Relaxed structures: YInO3

Films of YInO3 with (100) faces were cut to different thicknesses. Each has the bulk's composition, and bare surfaces. The in-plane lattice was held at the bulk's, and all atoms relaxed.

YInO3 (Pnma), relaxed in PBEsol:
{"group": "Pnma", "cell": {"a": 5.789, "b": 8.118, "c": 5.461}, "sites": [["In", "4a", 0, 0, 0], ["O", "4c", 0.0711, 0.75, 0.146], ["O", "8d", 0.1918, 0.5764, 0.6878], ["Y", "4c", 0.0659, 0.25, 0.4754]]}

YInO3 (Pnma), relaxed in r2SCAN+rVV10:
{"group": "Pnma", "cell": {"a": 5.805, "b": 8.065, "c": 5.471}, "sites": [["In", "4a", 0, 0, 0], ["O", "4c", 0.0686, 0.75, 0.1429], ["O", "8d", 0.1904, 0.5737, 0.6858], ["Y", "4c", 0.0659, 0.25, 0.4775]]}

The (100) surface of YInO3 (Pnma), 5.8 Å film, relaxed in HSE06:
20
Lattice="8.1449 0 0 0 5.471 0 0 0 18.1155" pbc="T T F"
O 4.228 4.583 6.747
O 7.989 4.583 6.747
O 6.109 1.994 7.328
Y 2.036 5.267 7.313
In 4.18 2.8 7.763
In 8.037 2.8 7.763
Y 6.109 5.344 7.754
O 2.036 3.362 8.165
O 0.655 1.046 8.555
O 3.418 1.046 8.555
O 4.727 3.781 9.561
O 7.49 3.781 9.561
O 6.109 0.626 9.95
In 0.107 0.065 10.352
In 3.965 0.065 10.352
Y 2.036 2.609 10.361
Y 6.109 2.531 10.802
O 2.036 4.729 10.788
O 0.156 1.848 11.368
O 3.917 1.848 11.368

The (100) surface of YInO3 (Pnma), 5.8 Å film, relaxed in PBEsol:
20
Lattice="8.1182 0 0 0 5.4608 0 0 0 18.1155" pbc="T T F"
O 4.212 4.596 6.755
O 7.965 4.596 6.755
O 6.089 1.965 7.321
Y 2.03 5.265 7.306
In 4.167 2.788 7.747
In 8.01 2.788 7.747
Y 6.089 5.308 7.792
O 2.03 3.357 8.152
O 0.674 1.051 8.576
O 3.385 1.051 8.576
O 4.733 3.781 9.54
O 7.444 3.781 9.54
O 6.089 0.626 9.963
Y 2.03 2.577 10.324
In 0.108 0.058 10.369
In 3.951 0.058 10.369
Y 6.089 2.534 10.809
O 2.03 4.695 10.795
O 0.153 1.866 11.36
O 3.906 1.866 11.36

The (100) surface of YInO3 (Pnma), 5.8 Å film, relaxed in r2SCAN:
20
Lattice="8.1203 0 0 0 5.4839 0 0 0 18.1155" pbc="T T F"
O 4.216 4.607 6.741
O 7.964 4.607 6.741
O 6.09 1.99 7.333
Y 2.03 5.293 7.303
In 4.162 2.802 7.74
In 8.019 2.802 7.74
Y 6.09 5.342 7.78
O 2.03 3.359 8.127
O 0.65 1.051 8.575
O 3.41 1.051 8.575
O 4.71 3.793 9.541
O 7.47 3.793 9.541
O 6.09 0.617 9.989
Y 2.03 2.6 10.336
In 0.102 0.061 10.375
In 3.959 0.061 10.375
Y 6.09 2.551 10.813
O 2.03 4.732 10.783
O 0.156 1.865 11.375
O 3.904 1.865 11.375

The (100) surface of YInO3 (Pnma), 5.8 Å film, relaxed in r2SCAN+rVV10:
20
Lattice="8.066 0 0 0 5.4707 0 0 0 18.1155" pbc="T T F"
O 4.187 4.6 6.736
O 7.912 4.6 6.736
O 6.049 1.982 7.323
Y 2.016 5.286 7.296
In 4.133 2.794 7.734
In 7.966 2.794 7.734
Y 6.049 5.327 7.789
O 2.016 3.35 8.122
O 0.642 1.046 8.582
O 3.391 1.046 8.582
O 4.675 3.781 9.533
O 7.423 3.781 9.533
O 6.049 0.614 9.994
Y 2.016 2.592 10.327
In 0.1 0.059 10.381
In 3.933 0.059 10.381
Y 6.049 2.55 10.82
O 2.016 4.718 10.792
O 0.154 1.865 11.38
O 3.879 1.865 11.38

The (100) surface of YInO3 (Pnma), 8.7 Å film, relaxed in HSE06:
30
Lattice="8.1449 0 0 0 5.471 0 0 0 21.01" pbc="T T F"
O 4.247 4.688 6.805
O 7.97 4.688 6.805
O 6.109 1.981 7.233
Y 2.036 5.342 7.414
In 4.215 2.808 7.664
In 8.002 2.808 7.664
O 2.036 3.281 7.87
Y 6.109 5.387 7.855
O 0.631 1.107 8.696
O 3.442 1.107 8.696
O 4.674 3.75 9.481
O 7.544 3.75 9.481
Y 2.036 2.572 10.07
O 6.109 0.77 10.156
In 0 0 10.505
In 4.072 0 10.505
Y 6.109 2.899 10.94
O 2.036 4.701 10.854
O 0.601 1.721 11.529
O 3.471 1.721 11.529
O 4.703 4.364 12.314
O 7.514 4.364 12.314
O 6.109 2.19 13.14
Y 2.036 0.084 13.155
In 0.143 2.663 13.346
In 3.93 2.663 13.346
Y 6.109 0.129 13.596
O 2.036 3.49 13.777
O 0.175 0.783 14.205
O 3.898 0.783 14.205

The (100) surface of YInO3 (Pnma), 8.7 Å film, relaxed in PBEsol:
30
Lattice="8.1182 0 0 0 5.4608 0 0 0 21.01" pbc="T T F"
O 4.229 4.699 6.816
O 7.949 4.699 6.816
O 6.089 1.954 7.208
Y 2.03 5.337 7.404
In 4.204 2.796 7.652
In 7.973 2.796 7.652
O 2.03 3.27 7.857
Y 6.089 5.364 7.884
O 0.639 1.104 8.704
O 3.42 1.104 8.704
O 4.664 3.734 9.48
O 7.513 3.734 9.48
O 6.089 0.778 10.143
Y 2.03 2.57 10.061
In 0 0 10.505
In 4.059 0 10.505
Y 6.089 2.891 10.949
O 2.03 4.682 10.867
O 0.605 1.727 11.53
O 3.454 1.727 11.53
O 4.698 4.356 12.306
O 7.48 4.356 12.306
Y 2.03 0.097 13.126
O 6.089 2.19 13.153
In 0.145 2.664 13.358
In 3.914 2.664 13.358
Y 6.089 0.124 13.606
O 2.03 3.507 13.802
O 0.17 0.762 14.194
O 3.89 0.762 14.194

The (100) surface of YInO3 (Pnma), 8.7 Å film, relaxed in r2SCAN:
30
Lattice="8.1203 0 0 0 5.4839 0 0 0 21.01" pbc="T T F"
O 4.231 4.704 6.792
O 7.949 4.704 6.792
O 6.09 1.98 7.215
Y 2.03 5.358 7.392
In 4.198 2.809 7.645
In 7.982 2.809 7.645
O 2.03 3.279 7.847
Y 6.09 5.396 7.86
O 0.623 1.104 8.696
O 3.437 1.104 8.696
O 4.65 3.752 9.474
O 7.53 3.752 9.474
Y 2.03 2.583 10.068
O 6.09 0.77 10.156
In 0 0 10.505
In 4.06 0 10.505
Y 6.09 2.901 10.942
O 2.03 4.714 10.854
O 0.59 1.732 11.536
O 3.47 1.732 11.536
O 4.683 4.38 12.314
O 7.498 4.38 12.314
Y 2.03 0.088 13.15
O 6.09 2.205 13.163
In 0.138 2.675 13.365
In 3.922 2.675 13.365
Y 6.09 0.126 13.619
O 2.03 3.504 13.795
O 0.171 0.78 14.218
O 3.889 0.78 14.218

The (100) surface of YInO3 (Pnma), 8.7 Å film, relaxed in r2SCAN+rVV10:
30
Lattice="8.066 0 0 0 5.4707 0 0 0 21.01" pbc="T T F"
O 4.202 4.697 6.792
O 7.897 4.697 6.792
O 6.049 1.971 7.204
Y 2.016 5.347 7.387
In 4.17 2.799 7.641
In 7.929 2.799 7.641
O 2.016 3.261 7.839
Y 6.049 5.381 7.871
O 0.614 1.097 8.701
O 3.419 1.097 8.701
O 4.613 3.736 9.472
O 7.486 3.736 9.472
Y 2.016 2.579 10.064
O 6.049 0.769 10.153
In 0 0 10.505
In 4.033 0 10.505
Y 6.049 2.892 10.946
O 2.016 4.702 10.857
O 0.58 1.734 11.538
O 3.453 1.734 11.538
O 4.647 4.374 12.309
O 7.452 4.374 12.309
Y 2.016 0.09 13.139
O 6.049 2.209 13.171
In 0.137 2.672 13.369
In 3.896 2.672 13.369
Y 6.049 0.123 13.623
O 2.016 3.5 13.806
O 0.169 0.774 14.218
O 3.864 0.774 14.218

The (100) surface of YInO3 (Pnma), 11.6 Å film, relaxed in HSE06:
40
Lattice="8.1449 0 0 0 5.471 0 0 0 23.9045" pbc="T T F"
O 4.236 4.686 6.825
O 7.981 4.686 6.825
O 6.109 1.997 7.176
Y 2.036 5.321 7.463
In 4.217 2.801 7.686
In 8 2.801 7.686
Y 6.109 5.41 7.79
O 2.036 3.247 7.877
O 0.63 1.101 8.72
O 3.442 1.101 8.72
O 4.659 3.684 9.526
O 7.558 3.684 9.526
O 6.109 0.784 10.023
Y 2.036 2.542 10.104
In 4.126 0 10.479
In 8.091 0 10.479
O 2.036 4.695 10.757
Y 6.109 2.84 10.973
O 0.615 1.664 11.62
O 3.457 1.664 11.62
O 4.688 4.4 12.285
O 7.529 4.4 12.285
Y 2.036 0.104 12.931
O 6.109 1.96 13.147
In 0.054 2.736 13.425
In 4.019 2.736 13.425
Y 6.109 5.278 13.801
O 2.036 3.519 13.881
O 0.587 0.948 14.379
O 3.486 0.948 14.379
O 4.703 3.837 15.185
O 7.515 3.837 15.185
O 6.109 0.512 16.027
Y 2.036 2.674 16.114
In 0.145 0.066 16.218
In 3.928 0.066 16.218
Y 6.109 2.585 16.442
O 2.036 4.733 16.729
O 0.164 1.95 17.08
O 3.908 1.95 17.08

The (100) surface of YInO3 (Pnma), 11.6 Å film, relaxed in PBEsol:
40
Lattice="8.1182 0 0 0 5.4608 0 0 0 23.9045" pbc="T T F"
O 4.218 4.695 6.833
O 7.959 4.695 6.833
O 6.089 1.973 7.142
Y 2.03 5.314 7.454
In 4.208 2.791 7.674
In 7.969 2.791 7.674
Y 6.089 5.392 7.811
O 2.03 3.236 7.863
O 0.638 1.1 8.724
O 3.421 1.1 8.724
O 4.646 3.663 9.53
O 7.531 3.663 9.53
O 6.089 0.799 10.008
Y 2.03 2.539 10.092
In 4.114 0.001 10.476
In 8.064 0.001 10.476
O 2.03 4.681 10.753
Y 6.089 2.836 10.987
O 0.62 1.668 11.62
O 3.439 1.668 11.62
O 4.679 4.399 12.285
O 7.499 4.399 12.285
Y 2.03 0.106 12.917
O 6.089 1.951 13.152
In 0.055 2.732 13.428
In 4.005 2.732 13.428
Y 6.089 5.27 13.813
O 2.03 3.53 13.897
O 0.587 0.933 14.375
O 3.472 0.933 14.375
O 4.697 3.83 15.18
O 7.48 3.83 15.18
O 6.089 0.505 16.041
Y 2.03 2.661 16.093
In 0.149 0.061 16.23
In 3.91 0.061 16.23
Y 6.089 2.584 16.451
O 2.03 4.703 16.762
O 0.159 1.965 17.071
O 3.9 1.965 17.071

The (100) surface of YInO3 (Pnma), 11.6 Å film, relaxed in r2SCAN:
40
Lattice="8.1203 0 0 0 5.4839 0 0 0 23.9045" pbc="T T F"
O 4.221 4.701 6.805
O 7.959 4.701 6.805
O 6.09 1.997 7.151
Y 2.03 5.338 7.432
In 4.201 2.803 7.661
In 7.979 2.803 7.661
Y 6.09 5.418 7.79
O 2.03 3.248 7.85
O 0.623 1.1 8.711
O 3.437 1.1 8.711
O 4.637 3.688 9.512
O 7.543 3.688 9.512
O 6.09 0.787 10.018
Y 2.03 2.555 10.092
In 4.111 0 10.474
In 8.069 0 10.474
O 2.03 4.712 10.749
Y 6.09 2.843 10.97
O 0.604 1.679 11.617
O 3.456 1.679 11.617
O 4.665 4.421 12.287
O 7.516 4.421 12.287
Y 2.03 0.101 12.935
O 6.09 1.97 13.156
In 0.051 2.742 13.431
In 4.009 2.742 13.431
Y 6.09 5.297 13.812
O 2.03 3.529 13.886
O 0.577 0.946 14.392
O 3.483 0.946 14.392
O 4.683 3.842 15.194
O 7.497 3.842 15.194
O 6.09 0.506 16.054
Y 2.03 2.676 16.115
In 0.141 0.061 16.243
In 3.919 0.061 16.243
Y 6.09 2.596 16.473
O 2.03 4.738 16.753
O 0.161 1.959 17.1
O 3.899 1.959 17.1

The (100) surface of YInO3 (Pnma), 11.6 Å film, relaxed in r2SCAN+rVV10:
40
Lattice="8.066 0 0 0 5.4707 0 0 0 23.9045" pbc="T T F"
O 4.192 4.692 6.803
O 7.907 4.692 6.803
O 6.049 1.987 7.144
Y 2.016 5.328 7.426
In 4.173 2.793 7.658
In 7.926 2.793 7.658
O 2.016 3.233 7.845
Y 6.049 5.401 7.803
O 0.614 1.093 8.714
O 3.419 1.093 8.714
O 4.601 3.677 9.51
O 7.498 3.677 9.51
O 6.049 0.789 10.02
Y 2.016 2.552 10.089
In 4.083 0.001 10.476
In 8.016 0.001 10.476
O 2.016 4.703 10.751
Y 6.049 2.835 10.973
O 0.595 1.683 11.616
O 3.438 1.683 11.616
O 4.628 4.419 12.288
O 7.471 4.419 12.288
Y 2.016 0.1 12.932
O 6.049 1.968 13.154
In 0.05 2.737 13.429
In 3.983 2.737 13.429
Y 6.049 5.288 13.815
O 2.016 3.524 13.884
O 0.568 0.941 14.394
O 3.465 0.941 14.394
O 4.647 3.828 15.19
O 7.452 3.828 15.19
O 6.049 0.498 16.06
Y 2.016 2.666 16.101
In 0.14 0.058 16.247
In 3.893 0.058 16.247
Y 6.049 2.593 16.479
O 2.016 4.722 16.761
O 0.159 1.956 17.102
O 3.874 1.956 17.102
